FrTlIBr (P2/m)

This crystal was built from FrTlBr2 (R-3m; itself a constructed crystal) by replacing 50% of the Br by I in an ordered pattern.

Method
Structure relaxed by r2SCAN in our DFT code. Relaxed separately: the hybrid HSE06 (VASP) and PBEsol (our DFT code).

Computing times, on virtual CPUs of a shared AMD EPYC server
Method | k-points | One run
r2SCAN (our DFT code) | 5×3×3 | 93 s on 1 CPU
PBEsol (our DFT code) | 5×3×3 | 43 s on 1 CPU
r2SCAN (our DFT code, second run) | 5×3×3 | 52 s on 1 CPU
mBEEF (VASP) | 5×3×3 | not given
B3PW91 (VASP) | 3×2×2 | not given
HSE06 (VASP) | 3×2×2 | not given
One run is the wall time to compute the 8-atom cell from scratch, at fixed geometry with those k-points, plus any analysis of its bands, orbitals and charges, which differs between methods. Semilocal runs correct the energies, forces and stresses of B3PW91 (VASP) and HSE06 (VASP) for a coarse k-mesh, and a single run's time leaves them out.

Spin-orbit coupling is left out of the properties listed below, though the crystal holds I and Tl. The formation energy's elemental references include the Br2 molecule and the I2 molecule. The HSE06 k-mesh is coarse, which can put its gap about 0.05 eV off.

Properties
Band gap (eV): r2SCAN gives 3.28, HSE06 gives 3.75, PBEsol gives 2.69
Formation energy (eV/atom): r2SCAN gives −1.420, HSE06 gives −1.311, PBEsol gives −1.235
Volume per atom (Å³): r2SCAN gives 48.57, HSE06 gives 49.48, PBEsol gives 45.69
Bulk modulus (GPa): PBEsol gives 15
Harmonic-mean electron mass (m_e): r2SCAN gives 0.450, HSE06 gives 0.434, PBEsol gives 0.411
Mean electronic permittivity: r2SCAN gives 3.42, PBEsol gives 3.89

In r2SCAN the gap is indirect; the valence edge is mainly I p and Tl s; the conduction edge is mainly Tl p.

Stability
At 0 K, r2SCAN finds a vibration that is very soft or unstable. Its r2SCAN energy of mixing from FrTlBr2 and FrTlI2 in the R-3m structure is +16 meV/atom.

Structure
The crystal is monoclinic (P2/m). Its primitive cell in extended XYZ format, in Å:
8
Lattice="5.1375 0 0 0 -8.9307 -0.0083 0 2.969 -8.466" pbc="T T T"
I 0 -5.951 -2.416
I 0 -0.01 -6.059
Br 2.569 -1.5 -2.346
Br 2.569 -4.462 -6.128
Tl 2.569 1.485 -4.233
Tl 0 -2.981 -4.237
Fr 0 0 0
Fr 2.569 -4.465 -0.004